Relaxed structures from a DFT study of Li on Ga's site in GaN (P63mc)

They can include metastable forms and reference structures, such as a clean host or a free molecule. Learned potentials proposed many of the starting structures, and made any amorphous part.

A periodic cell (Ga149LiN150, net moment 2 μB), relaxed in HSE06:
300
Lattice="15.9242 0 0 -7.9621 13.7908 0 0 0 15.534" pbc="T T T"
Ga 0 1.831 0.005
Ga 3.188 1.832 0.002
Ga 6.371 1.839 -0.002
Ga 9.554 1.839 -0.001
Ga 12.738 1.838 0.001
Ga -1.6 4.602 0.005
Ga 4.784 4.6 0
Ga 7.962 4.597 -0.001
Ga 11.143 4.599 0.001
Ga -3.189 7.358 0.001
Ga -0.005 7.362 0.002
Ga 3.19 7.36 0
Ga 9.552 7.355 0
Ga -4.779 10.113 0
Ga -1.594 10.115 0
Ga 1.593 10.115 -0.002
Ga 4.777 10.114 -0.001
Ga 7.961 10.112 0
Ga -6.37 12.867 0.001
Ga -3.184 12.87 0
Ga 0.001 12.872 -0.001
Ga 3.184 12.872 -0.001
Ga 6.369 12.868 0.001
N 1.592 4.597 1.946
N 0 1.839 1.955
N 3.185 1.838 1.952
N 6.37 1.839 1.951
N 9.554 1.839 1.952
N 12.739 1.839 1.952
N -1.593 4.597 1.955
N 4.777 4.597 1.951
N 7.961 4.597 1.952
N 11.146 4.597 1.953
N -3.187 7.356 1.952
N -0.001 7.356 1.952
N 3.184 7.355 1.951
N 6.368 7.355 1.951
N 9.553 7.355 1.952
N -4.779 10.113 1.953
N -1.593 10.114 1.953
N 1.592 10.114 1.951
N 4.776 10.113 1.952
N 7.961 10.113 1.952
N -6.371 12.87 1.952
N -3.186 12.871 1.953
N 0 12.872 1.952
N 3.184 12.872 1.952
N 6.369 12.871 1.953
Ga 1.594 0.917 2.587
Ga 4.779 0.919 2.589
Ga 7.961 0.919 2.589
Ga 11.145 0.919 2.589
Ga 14.329 0.918 2.588
Ga 0.002 3.679 2.589
Ga 3.184 3.678 2.588
Ga 6.369 3.677 2.589
Ga 9.552 3.678 2.589
Ga 12.736 3.677 2.588
Ga -1.594 6.439 2.588
Ga 1.592 6.436 2.588
Ga 4.776 6.436 2.589
Ga 7.96 6.436 2.589
Ga 11.145 6.437 2.589
Ga -3.186 9.195 2.589
Ga 0 9.196 2.589
Ga 3.184 9.194 2.589
Ga 6.368 9.193 2.589
Ga 9.553 9.193 2.589
Ga -4.777 11.951 2.589
Ga -1.592 11.952 2.589
Ga 1.592 11.952 2.589
Ga 4.776 11.951 2.589
Ga 7.961 11.95 2.589
N 1.594 0.917 4.537
N 4.777 0.919 4.54
N 7.961 0.92 4.541
N 11.146 0.919 4.542
N 14.329 0.918 4.54
N 0.001 3.678 4.543
N 3.183 3.677 4.539
N 6.368 3.677 4.54
N 9.553 3.678 4.541
N 12.736 3.677 4.54
N -1.594 6.439 4.537
N 1.591 6.435 4.539
N 4.775 6.435 4.539
N 7.96 6.435 4.541
N 11.145 6.436 4.541
N -3.186 9.195 4.541
N -0.001 9.194 4.54
N 3.183 9.193 4.54
N 6.368 9.193 4.541
N 9.553 9.193 4.541
N -4.778 11.951 4.541
N -1.593 11.952 4.541
N 1.592 11.952 4.541
N 4.776 11.951 4.541
N 7.961 11.951 4.541
Ga 0.001 1.834 5.166
Ga 3.185 1.84 5.179
Ga 6.368 1.839 5.179
Ga 9.553 1.839 5.177
Ga 12.738 1.838 5.176
Ga -1.597 4.601 5.166
Ga 1.597 4.6 5.184
Ga 4.774 4.596 5.181
Ga 7.958 4.597 5.178
Ga 11.144 4.598 5.176
Ga -3.187 7.357 5.177
Ga 0.001 7.356 5.179
Ga 3.182 7.354 5.181
Ga 6.366 7.353 5.179
Ga 9.551 7.355 5.177
Ga -4.779 10.113 5.177
Ga -1.593 10.114 5.178
Ga 1.592 10.112 5.179
Ga 4.775 10.111 5.178
Ga 7.96 10.111 5.177
Ga -6.37 12.87 5.177
Ga -3.185 12.872 5.178
Ga -0.001 12.871 5.178
Ga 3.183 12.871 5.177
Ga 6.368 12.869 5.176
N 0.001 1.83 7.119
N 3.183 1.833 7.124
N 6.368 1.839 7.131
N 9.555 1.839 7.13
N 12.74 1.84 7.131
N -1.6 4.603 7.119
N 1.595 4.599 7.139
N 4.775 4.597 7.127
N 7.961 4.597 7.13
N 11.145 4.598 7.13
N -3.189 7.356 7.129
N -0.006 7.357 7.125
N 3.183 7.354 7.127
N 6.367 7.354 7.13
N 9.552 7.355 7.13
N -4.78 10.112 7.129
N -1.595 10.114 7.128
N 1.591 10.113 7.131
N 4.776 10.113 7.13
N 7.96 10.112 7.13
N -6.371 12.868 7.129
N -3.185 12.87 7.128
N 0 12.872 7.13
N 3.185 12.872 7.13
N 6.369 12.87 7.13
Ga 0.003 3.68 7.705
Ga 1.598 0.916 7.762
Ga 4.775 0.919 7.77
Ga 7.96 0.92 7.766
Ga 11.146 0.919 7.765
Ga 14.332 0.917 7.759
Ga 3.189 3.67 7.805
Ga 6.364 3.679 7.77
Ga 9.551 3.678 7.764
Ga 12.738 3.68 7.759
Ga -1.592 6.443 7.762
Ga 1.588 6.444 7.806
Ga 4.771 6.433 7.769
Ga 7.958 6.435 7.766
Ga 11.144 6.438 7.765
Ga -3.186 9.196 7.764
Ga -0.002 9.193 7.77
Ga 3.183 9.189 7.77
Ga 6.366 9.191 7.766
Ga 9.552 9.193 7.765
Ga 4.775 11.95 7.764
Ga 7.962 11.949 7.765
Ga -4.776 11.951 7.764
Ga -1.593 11.952 7.766
Ga 1.591 11.951 7.766
N -0.182 3.573 9.65
N 1.601 0.905 9.719
N 4.788 0.898 9.72
N 7.966 0.92 9.719
N 11.151 0.922 9.719
N 14.33 0.915 9.717
N 3.235 3.628 9.715
N 6.384 3.678 9.721
N 9.558 3.678 9.718
N 12.734 3.679 9.717
N 4.774 6.434 9.721
N 7.961 6.437 9.72
N 11.144 6.439 9.72
N -1.601 6.451 9.719
N 1.574 6.505 9.715
N -3.189 9.199 9.718
N -0.013 9.215 9.72
N 3.192 9.207 9.721
N 6.37 9.193 9.72
N 9.553 9.193 9.719
N -4.775 11.946 9.718
N 7.963 11.949 9.72
N -1.591 11.953 9.718
N 1.594 11.956 9.719
N 4.779 11.955 9.718
Li 1.703 4.661 10.206
Ga 3.199 1.849 10.345
Ga 6.368 1.839 10.349
Ga 4.755 4.582 10.341
Ga 3.161 7.344 10.341
Ga 0.016 7.363 10.345
Ga 1.591 10.112 10.349
Ga 0.019 1.782 10.371
Ga 9.554 1.839 10.353
Ga 12.739 1.839 10.355
Ga -1.632 4.643 10.371
Ga 7.961 4.598 10.353
Ga 11.137 4.604 10.355
Ga -3.191 7.367 10.355
Ga 6.36 7.35 10.352
Ga 9.549 7.356 10.354
Ga -4.78 10.112 10.354
Ga -1.596 10.12 10.354
Ga 4.778 10.112 10.353
Ga 7.96 10.109 10.354
Ga -6.363 12.861 10.355
Ga -3.181 12.866 10.354
Ga 0 12.872 10.353
Ga 3.185 12.872 10.353
Ga 6.37 12.859 10.355
N 0.001 1.828 12.312
N 3.19 1.824 12.31
N 6.372 1.838 12.307
N 9.556 1.84 12.308
N 12.742 1.841 12.309
N -1.602 4.604 12.312
N 4.787 4.598 12.307
N 7.967 4.599 12.308
N 11.145 4.6 12.308
N -3.188 7.357 12.309
N -0.011 7.368 12.31
N 3.19 7.364 12.307
N 6.369 7.355 12.308
N 9.553 7.356 12.308
N -4.78 10.112 12.309
N -1.598 10.117 12.31
N 1.592 10.116 12.307
N 4.781 10.117 12.308
N 7.962 10.112 12.308
N -6.37 12.869 12.309
N -3.185 12.865 12.31
N 0 12.872 12.308
N 3.187 12.873 12.308
N 6.371 12.869 12.308
N 1.591 4.597 12.531
Ga 4.785 0.91 12.942
Ga 7.963 0.919 12.942
Ga 11.145 0.919 12.944
Ga 14.325 0.909 12.948
Ga 3.239 3.645 12.943
Ga 6.378 3.677 12.939
Ga 9.553 3.678 12.944
Ga 12.726 3.677 12.948
Ga 4.776 6.436 12.94
Ga 7.96 6.437 12.943
Ga 11.144 6.439 12.945
Ga 1.591 6.5 12.943
Ga -3.187 9.197 12.945
Ga -0.005 9.206 12.942
Ga 3.188 9.202 12.939
Ga 6.369 9.193 12.943
Ga 9.553 9.193 12.944
Ga -4.776 11.949 12.945
Ga 7.963 11.948 12.945
Ga -1.592 11.953 12.945
Ga 1.592 11.953 12.942
Ga 4.776 11.951 12.944
Ga 1.603 0.912 12.951
Ga -0.052 3.648 12.954
Ga -1.594 6.449 12.951
N 1.592 0.918 14.901
N 4.779 0.917 14.897
N 7.963 0.92 14.896
N 11.147 0.92 14.897
N 14.331 0.918 14.898
N -0.007 3.674 14.902
N 3.189 3.674 14.9
N 6.371 3.677 14.895
N 9.555 3.677 14.897
N 12.738 3.678 14.898
N -1.594 6.437 14.901
N 1.591 6.442 14.9
N 4.777 6.436 14.896
N 7.961 6.436 14.897
N 11.145 6.436 14.898
N -3.186 9.195 14.898
N -0.001 9.198 14.897
N 3.185 9.196 14.895
N 6.369 9.194 14.897
N 9.554 9.194 14.898
N -4.777 11.951 14.898
N -1.592 11.953 14.898
N 1.593 11.954 14.896
N 4.777 11.953 14.897
N 7.961 11.951 14.898
Ga 1.595 4.599 15.529
Ga 6.369 7.355 15.532

A periodic cell (Ga149LiN150, charge -1, net moment 1 μB), relaxed in HSE06:
300
Lattice="15.9242 0 0 -7.9621 13.7908 0 0 0 15.534" pbc="T T T"
N 3.198 1.841 1.951
N 6.375 1.841 1.954
N 9.548 1.841 1.954
N 12.725 1.841 1.951
N -1.603 4.607 1.951
N 1.601 4.607 1.951
N 4.779 4.598 1.953
N 7.962 4.598 1.954
N 11.144 4.598 1.953
N -3.191 7.358 1.954
N -0.001 7.356 1.951
N 3.189 7.358 1.954
N 6.371 7.354 1.954
N 9.553 7.354 1.954
N -4.778 10.107 1.954
N -1.593 10.113 1.953
N 1.592 10.113 1.953
N 4.776 10.107 1.954
N 7.962 10.11 1.953
N -6.366 12.858 1.951
N -3.184 12.87 1.951
N -0.001 12.872 1.953
N 3.183 12.87 1.951
N 6.365 12.858 1.951
N -0.001 1.839 2.2
Ga 1.645 0.888 2.579
Ga 4.784 0.92 2.581
Ga 7.962 0.919 2.587
Ga 11.139 0.92 2.581
Ga 14.278 0.888 2.579
Ga -0.001 3.739 2.58
Ga 3.184 3.677 2.581
Ga 6.369 3.678 2.586
Ga 9.554 3.678 2.586
Ga 12.739 3.677 2.581
Ga -1.598 6.441 2.581
Ga 1.597 6.441 2.581
Ga 4.778 6.435 2.586
Ga 7.962 6.435 2.588
Ga 11.145 6.435 2.586
Ga -3.186 9.193 2.587
Ga -0.001 9.193 2.584
Ga 3.185 9.193 2.587
Ga 6.37 9.193 2.586
Ga 9.553 9.193 2.586
Ga -4.775 11.945 2.581
Ga 4.774 11.945 2.581
Ga -1.593 11.952 2.584
Ga 1.592 11.952 2.584
Ga 7.962 11.952 2.581
N 1.599 0.915 4.543
N 4.78 0.918 4.54
N 7.961 0.918 4.542
N 11.143 0.918 4.54
N 14.324 0.915 4.542
N -0.001 3.686 4.543
N 3.186 3.678 4.54
N 6.37 3.677 4.542
N 9.553 3.677 4.542
N 12.737 3.678 4.54
N -1.594 6.438 4.54
N 1.593 6.438 4.54
N 4.777 6.436 4.542
N 7.962 6.435 4.543
N 11.146 6.436 4.542
N -3.185 9.194 4.542
N -0.001 9.194 4.54
N 3.184 9.194 4.542
N 6.369 9.193 4.542
N 9.554 9.193 4.542
N -4.776 11.949 4.54
N 4.775 11.949 4.54
N -1.592 11.951 4.54
N 1.591 11.951 4.54
N 7.962 11.95 4.54
Ga -0.001 1.838 5.164
Ga 3.189 1.841 5.176
Ga 6.37 1.838 5.177
Ga 9.553 1.838 5.176
Ga 12.734 1.841 5.176
Ga -1.597 4.6 5.176
Ga 1.596 4.6 5.176
Ga 4.777 4.597 5.176
Ga 7.961 4.596 5.177
Ga 11.146 4.597 5.176
Ga -3.186 7.355 5.177
Ga -0.001 7.355 5.175
Ga 3.184 7.355 5.177
Ga 6.369 7.355 5.177
Ga 9.554 7.355 5.177
Ga -4.777 10.112 5.177
Ga -1.592 10.113 5.176
Ga 1.591 10.113 5.176
Ga 4.776 10.112 5.177
Ga 7.961 10.112 5.176
Ga -6.37 12.866 5.176
Ga -3.185 12.871 5.175
Ga -0.001 12.87 5.176
Ga 3.184 12.871 5.175
Ga 6.368 12.866 5.176
N -0.001 1.838 7.119
N 3.185 1.838 7.128
N 6.369 1.838 7.13
N 9.554 1.838 7.13
N 12.738 1.838 7.128
N -1.593 4.597 7.128
N 1.592 4.597 7.128
N 4.777 4.597 7.129
N 7.961 4.597 7.131
N 11.146 4.597 7.129
N -3.186 7.355 7.13
N -0.001 7.355 7.128
N 3.184 7.355 7.13
N 6.369 7.355 7.131
N 9.554 7.355 7.131
N -4.778 10.113 7.13
N -1.593 10.113 7.13
N 1.592 10.113 7.13
N 4.777 10.113 7.13
N 7.961 10.112 7.129
N -6.37 12.871 7.128
N -3.185 12.871 7.128
N -0.001 12.871 7.13
N 3.184 12.871 7.128
N 6.369 12.871 7.128
Ga 1.589 0.92 7.766
Ga 4.776 0.919 7.767
Ga 7.962 0.919 7.767
Ga 11.147 0.919 7.767
Ga 14.334 0.92 7.766
Ga -0.001 3.674 7.766
Ga 3.184 3.677 7.767
Ga 6.368 3.677 7.767
Ga 9.554 3.677 7.767
Ga 12.739 3.677 7.767
Ga -1.592 6.435 7.767
Ga 1.591 6.435 7.767
Ga 4.776 6.435 7.767
Ga 7.962 6.435 7.768
Ga 11.147 6.435 7.767
Ga -3.186 9.193 7.767
Ga -0.001 9.193 7.768
Ga 3.184 9.193 7.767
Ga 6.369 9.194 7.767
Ga 9.554 9.194 7.767
Ga -4.778 11.952 7.767
Ga -1.594 11.952 7.768
Ga 1.592 11.952 7.768
Ga 4.777 11.952 7.767
Ga 7.961 11.952 7.767
N 1.59 0.92 9.714
N 4.777 0.919 9.717
N 7.962 0.919 9.719
N 11.147 0.919 9.717
N 14.333 0.92 9.714
N -0.001 3.675 9.714
N 3.184 3.677 9.715
N 6.369 3.677 9.719
N 9.554 3.677 9.719
N 12.739 3.677 9.715
N -1.593 6.435 9.717
N 1.591 6.435 9.717
N 4.777 6.435 9.719
N 7.962 6.435 9.72
N 11.146 6.435 9.719
N -3.185 9.193 9.719
N -0.001 9.193 9.72
N 3.184 9.193 9.719
N 6.369 9.194 9.719
N 9.554 9.194 9.719
N -4.778 11.952 9.717
N -1.593 11.952 9.72
N 1.592 11.952 9.72
N 4.776 11.952 9.717
N 7.961 11.952 9.715
Ga -0.001 1.838 10.377
Ga 3.18 1.838 10.36
Ga 6.367 1.838 10.358
Ga 9.556 1.838 10.358
Ga 12.743 1.838 10.36
Ga -1.591 4.593 10.36
Ga 1.589 4.593 10.36
Ga 4.774 4.595 10.358
Ga 7.961 4.596 10.357
Ga 11.149 4.595 10.358
Ga -3.184 7.353 10.358
Ga -0.001 7.352 10.359
Ga 3.183 7.353 10.358
Ga 6.368 7.355 10.357
Ga 9.555 7.355 10.357
Ga -4.778 10.115 10.358
Ga -1.593 10.113 10.358
Ga 1.592 10.113 10.358
Ga 4.777 10.115 10.358
Ga 7.961 10.116 10.358
Ga -6.372 12.875 10.36
Ga -3.188 12.872 10.359
Ga -0.001 12.871 10.358
Ga 3.187 12.872 10.359
Ga 6.371 12.875 10.36
N -0.001 1.838 12.315
N 3.187 1.841 12.301
N 6.37 1.839 12.308
N 9.553 1.839 12.308
N 12.736 1.841 12.301
N -1.597 4.598 12.301
N 1.596 4.598 12.301
N 4.778 4.598 12.308
N 7.962 4.597 12.308
N 11.145 4.598 12.308
N -3.186 7.355 12.308
N -0.001 7.354 12.309
N 3.185 7.355 12.308
N 6.369 7.355 12.308
N 9.554 7.355 12.308
N -4.778 10.112 12.307
N -1.593 10.113 12.309
N 1.592 10.113 12.309
N 4.776 10.112 12.307
N 7.961 10.111 12.308
N -6.371 12.867 12.301
N -3.186 12.872 12.309
N -0.001 12.871 12.309
N 3.185 12.872 12.309
N 6.37 12.867 12.301
Ga 7.962 0.92 12.946
Ga 3.18 3.674 12.947
Ga 6.368 3.677 12.945
Ga 9.555 3.677 12.945
Ga 12.744 3.674 12.947
Ga 4.776 6.434 12.945
Ga 7.962 6.435 12.944
Ga 11.148 6.434 12.945
Ga -3.187 9.193 12.946
Ga -0.001 9.191 12.947
Ga 3.185 9.193 12.946
Ga 6.369 9.195 12.945
Ga 9.554 9.195 12.945
Ga -1.595 11.953 12.947
Ga 1.594 11.953 12.947
Ga 7.962 11.957 12.947
Ga 1.592 0.919 12.988
Ga 4.77 0.923 12.951
Ga 11.153 0.923 12.951
Ga 14.331 0.919 12.988
Ga -0.001 3.677 12.988
Ga -1.593 6.428 12.951
Ga 1.592 6.428 12.951
Ga -4.784 11.955 12.951
Ga 4.783 11.955 12.951
N 1.661 0.879 14.888
N 4.798 0.922 14.9
N 7.962 0.92 14.898
N 11.125 0.922 14.9
N 14.262 0.879 14.888
N 3.191 3.681 14.897
N 6.372 3.68 14.898
N 9.551 3.68 14.898
N 12.732 3.681 14.897
N -0.001 3.757 14.888
N 4.781 6.436 14.898
N 7.962 6.435 14.898
N 11.142 6.436 14.898
N -1.606 6.452 14.9
N 1.605 6.452 14.9
N -3.186 9.193 14.898
N -0.001 9.195 14.899
N 3.185 9.193 14.898
N 6.37 9.189 14.898
N 9.553 9.189 14.898
N -4.77 11.932 14.9
N 4.769 11.932 14.9
N 7.962 11.944 14.897
N -1.592 11.951 14.899
N 1.591 11.951 14.899
Li -0.001 1.838 15.282
Ga 3.161 1.826 15.514
Ga 6.371 1.839 15.531
Ga 9.552 1.839 15.531
Ga 12.762 1.826 15.513
Ga -1.57 4.583 15.514
Ga 1.569 4.583 15.514
Ga 4.771 4.593 15.53
Ga 7.962 4.597 15.532
Ga 11.152 4.593 15.53
Ga -0.001 7.347 15.525
Ga -3.187 7.356 15.531
Ga 3.186 7.356 15.531
Ga 6.37 7.354 15.532
Ga 9.553 7.354 15.532
Ga -4.778 10.111 15.531
Ga -1.594 10.112 15.53
Ga 1.593 10.112 15.53
Ga 4.777 10.111 15.531
Ga 7.962 10.119 15.53
Ga -6.371 12.897 15.514
Ga -3.192 12.875 15.525
Ga -0.001 12.872 15.53
Ga 3.191 12.875 15.525
Ga 6.37 12.897 15.513

A periodic cell (Ga149LiN150, charge -2), relaxed in HSE06:
300
Lattice="15.9242 0 0 -7.9621 13.7908 0 0 0 15.534" pbc="T T T"
Ga 6.368 1.839 0.001
Ga 9.555 1.839 0.001
Ga 7.961 4.597 0.001
Ga -3.185 7.354 0.001
Ga 3.184 7.354 0.001
Ga 6.369 7.355 0.001
Ga 9.554 7.355 0.001
Ga -4.778 10.114 0.001
Ga 4.777 10.114 0.001
N -0.001 1.838 2.042
N 3.192 1.839 1.954
N 6.372 1.839 1.957
N 9.55 1.839 1.957
N 12.731 1.839 1.954
N -1.597 4.603 1.954
N 1.596 4.603 1.954
N 4.779 4.598 1.955
N 7.961 4.598 1.956
N 11.144 4.598 1.955
N -3.188 7.358 1.957
N -0.001 7.357 1.953
N 3.187 7.357 1.957
N 6.37 7.354 1.956
N 9.553 7.354 1.956
N -4.777 10.11 1.957
N -1.593 10.113 1.955
N 1.592 10.113 1.955
N 4.776 10.11 1.957
N 7.961 10.11 1.955
N -6.367 12.864 1.954
N -3.184 12.87 1.953
N -0.001 12.871 1.955
N 3.183 12.87 1.953
N 6.366 12.864 1.954
Ga 1.561 0.937 2.558
Ga 4.768 0.923 2.581
Ga 7.961 0.92 2.588
Ga 11.155 0.923 2.581
Ga 14.362 0.937 2.558
Ga -0.001 3.642 2.558
Ga 3.174 3.672 2.577
Ga 6.366 3.677 2.587
Ga 9.556 3.677 2.587
Ga 12.748 3.672 2.577
Ga -1.592 6.426 2.581
Ga 1.59 6.426 2.581
Ga 4.775 6.433 2.587
Ga 7.961 6.435 2.588
Ga 11.148 6.433 2.587
Ga -3.186 9.193 2.588
Ga -0.001 9.19 2.585
Ga 3.185 9.193 2.588
Ga 6.37 9.196 2.587
Ga 9.553 9.196 2.587
Ga -4.785 11.958 2.581
Ga -1.596 11.953 2.585
Ga 1.595 11.953 2.585
Ga 4.784 11.958 2.581
Ga 7.961 11.963 2.577
N 1.606 0.911 4.549
N 4.782 0.918 4.541
N 7.961 0.918 4.544
N 11.141 0.918 4.541
N 14.316 0.911 4.549
N -0.001 3.694 4.549
N 3.186 3.679 4.541
N 6.37 3.678 4.543
N 9.553 3.678 4.543
N 12.737 3.679 4.541
N -1.595 6.441 4.541
N 1.594 6.441 4.541
N 4.778 6.436 4.543
N 7.961 6.435 4.544
N 11.145 6.436 4.543
N -3.185 9.194 4.544
N -0.001 9.195 4.542
N 3.183 9.194 4.544
N 6.369 9.192 4.543
N 9.554 9.192 4.543
N -4.774 11.948 4.541
N 4.773 11.948 4.541
N 7.961 11.949 4.541
N -1.592 11.951 4.542
N 1.59 11.951 4.542
Ga -0.001 1.839 5.135
Ga 3.181 1.836 5.17
Ga 6.368 1.838 5.175
Ga 9.555 1.838 5.175
Ga 12.742 1.836 5.17
Ga -1.589 4.595 5.17
Ga 1.588 4.595 5.169
Ga 4.773 4.595 5.174
Ga 7.961 4.596 5.177
Ga 11.15 4.595 5.174
Ga -3.184 7.354 5.175
Ga -0.001 7.353 5.173
Ga 3.183 7.354 5.175
Ga 6.368 7.355 5.177
Ga 9.555 7.355 5.177
Ga -4.778 10.115 5.175
Ga -1.593 10.113 5.176
Ga 1.591 10.113 5.176
Ga 4.776 10.115 5.175
Ga 7.961 10.117 5.174
Ga -6.369 12.875 5.17
Ga -3.187 12.872 5.173
Ga -0.001 12.871 5.176
Ga 3.186 12.872 5.173
Ga 6.368 12.875 5.17
N -0.001 1.839 7.111
N 3.188 1.84 7.128
N 6.37 1.839 7.131
N 9.552 1.839 7.131
N 12.735 1.84 7.128
N -1.596 4.6 7.128
N 1.595 4.6 7.128
N 4.779 4.598 7.129
N 7.961 4.597 7.132
N 11.144 4.598 7.129
N -3.186 7.356 7.131
N -0.001 7.357 7.129
N 3.185 7.356 7.131
N 6.369 7.355 7.132
N 9.554 7.355 7.132
N -4.777 10.112 7.131
N -1.593 10.113 7.132
N 1.591 10.113 7.132
N 4.776 10.112 7.131
N 7.961 10.11 7.129
N -6.369 12.867 7.128
N -3.184 12.87 7.129
N -0.001 12.871 7.132
N 3.183 12.87 7.129
N 6.368 12.867 7.128
Ga 1.587 0.922 7.754
Ga 4.774 0.92 7.766
Ga 7.961 0.92 7.768
Ga 11.149 0.92 7.766
Ga 14.336 0.922 7.755
Ga -0.001 3.672 7.754
Ga 3.183 3.677 7.763
Ga 6.368 3.677 7.767
Ga 9.555 3.677 7.767
Ga 12.74 3.677 7.763
Ga -1.593 6.433 7.766
Ga 1.591 6.433 7.766
Ga 4.776 6.435 7.767
Ga 7.961 6.435 7.768
Ga 11.147 6.435 7.767
Ga -3.186 9.193 7.768
Ga -0.001 9.192 7.768
Ga 3.185 9.193 7.768
Ga 6.369 9.195 7.767
Ga 9.554 9.195 7.767
Ga -4.78 11.953 7.766
Ga -1.594 11.953 7.768
Ga 1.593 11.953 7.768
Ga 4.778 11.953 7.766
Ga 7.961 11.953 7.763
N 1.591 0.919 9.705
N 4.778 0.918 9.716
N 7.961 0.919 9.72
N 11.145 0.918 9.716
N 14.331 0.919 9.705
N -0.001 3.677 9.705
N 3.186 3.678 9.711
N 6.369 3.677 9.719
N 9.554 3.677 9.719
N 12.737 3.679 9.711
N -1.593 6.437 9.716
N 1.592 6.437 9.716
N 4.777 6.436 9.719
N 7.961 6.436 9.721
N 11.146 6.436 9.719
N -3.185 9.194 9.72
N -0.001 9.194 9.721
N 3.184 9.194 9.72
N 6.369 9.193 9.719
N 9.554 9.193 9.719
N 7.961 11.95 9.711
N -4.776 11.951 9.716
N -1.593 11.952 9.721
N 1.592 11.952 9.721
N 4.775 11.951 9.716
Ga -0.001 1.839 10.366
Ga 3.178 1.838 10.356
Ga 6.366 1.837 10.36
Ga 9.557 1.837 10.36
Ga 12.744 1.838 10.356
Ga -1.59 4.592 10.356
Ga 1.588 4.592 10.356
Ga 4.773 4.594 10.359
Ga 7.961 4.595 10.359
Ga 11.15 4.594 10.359
Ga -3.183 7.353 10.36
Ga -0.001 7.351 10.361
Ga 3.182 7.353 10.36
Ga 6.368 7.356 10.359
Ga 9.555 7.356 10.359
Ga -4.778 10.116 10.36
Ga -1.593 10.113 10.36
Ga 1.592 10.113 10.36
Ga 4.777 10.116 10.36
Ga 7.961 10.118 10.359
Ga -6.373 12.876 10.356
Ga -3.189 12.873 10.361
Ga -0.001 12.872 10.36
Ga 3.188 12.873 10.361
Ga 6.371 12.876 10.356
N -0.001 1.839 12.296
N 3.188 1.843 12.294
N 6.37 1.838 12.309
N 9.553 1.838 12.309
N 12.735 1.843 12.294
N -1.598 4.598 12.294
N 1.597 4.598 12.294
N 4.779 4.598 12.308
N 7.961 4.597 12.31
N 11.144 4.598 12.308
N -3.186 7.355 12.309
N -0.001 7.353 12.31
N 3.184 7.355 12.309
N 6.369 7.355 12.31
N 9.554 7.355 12.31
N -4.777 10.113 12.309
N -1.593 10.113 12.311
N 1.592 10.113 12.311
N 4.776 10.113 12.309
N 7.962 10.11 12.308
N -6.372 12.866 12.294
N -3.187 12.872 12.31
N -0.001 12.871 12.311
N 3.186 12.872 12.31
N 6.371 12.866 12.294
Ga 7.961 0.921 12.949
Ga 3.176 3.673 12.948
Ga 6.366 3.676 12.948
Ga 9.557 3.676 12.948
Ga 12.747 3.673 12.948
Ga 4.774 6.434 12.948
Ga 7.961 6.436 12.947
Ga 11.148 6.434 12.948
Ga -3.187 9.193 12.949
Ga -0.001 9.189 12.949
Ga 3.186 9.193 12.949
Ga 6.37 9.197 12.948
Ga 9.553 9.196 12.948
Ga -1.597 11.954 12.949
Ga 1.596 11.954 12.949
Ga 7.962 11.961 12.948
Ga 1.584 0.924 12.989
Ga 4.765 0.925 12.955
Ga 11.158 0.925 12.955
Ga 14.339 0.924 12.989
Ga -0.001 3.668 12.989
Ga -1.592 6.422 12.955
Ga 1.591 6.422 12.955
Ga -4.789 11.959 12.955
Ga 4.788 11.959 12.955
N 1.668 0.875 14.869
N 4.798 0.923 14.901
N 7.961 0.921 14.9
N 11.125 0.923 14.901
N 14.254 0.875 14.869
N 3.19 3.681 14.896
N 6.372 3.681 14.9
N 9.551 3.681 14.9
N 12.732 3.681 14.896
N -0.001 3.766 14.869
N 4.781 6.436 14.9
N 7.961 6.436 14.9
N 11.142 6.436 14.9
N -1.607 6.452 14.901
N 1.606 6.452 14.901
N -3.187 9.193 14.9
N -0.001 9.195 14.901
N 3.185 9.193 14.9
N 6.37 9.189 14.9
N 9.552 9.189 14.9
N -4.771 11.931 14.901
N 4.77 11.931 14.901
N 7.962 11.945 14.896
N -1.592 11.951 14.901
N 1.591 11.951 14.901
Li -0.001 1.838 15.525
Ga 3.148 1.823 15.521
Ga 12.775 1.823 15.521
Ga -1.562 4.573 15.521
Ga 1.56 4.573 15.521
Ga 4.767 4.591 15.532
Ga 11.156 4.591 15.532
Ga -0.001 7.343 15.527
Ga -1.594 10.112 15.532
Ga 1.593 10.112 15.532
Ga 7.961 10.125 15.532
Ga -6.375 12.91 15.521
Ga -3.196 12.877 15.527
Ga -0.001 12.873 15.532
Ga 3.195 12.877 15.527
Ga 6.374 12.91 15.521
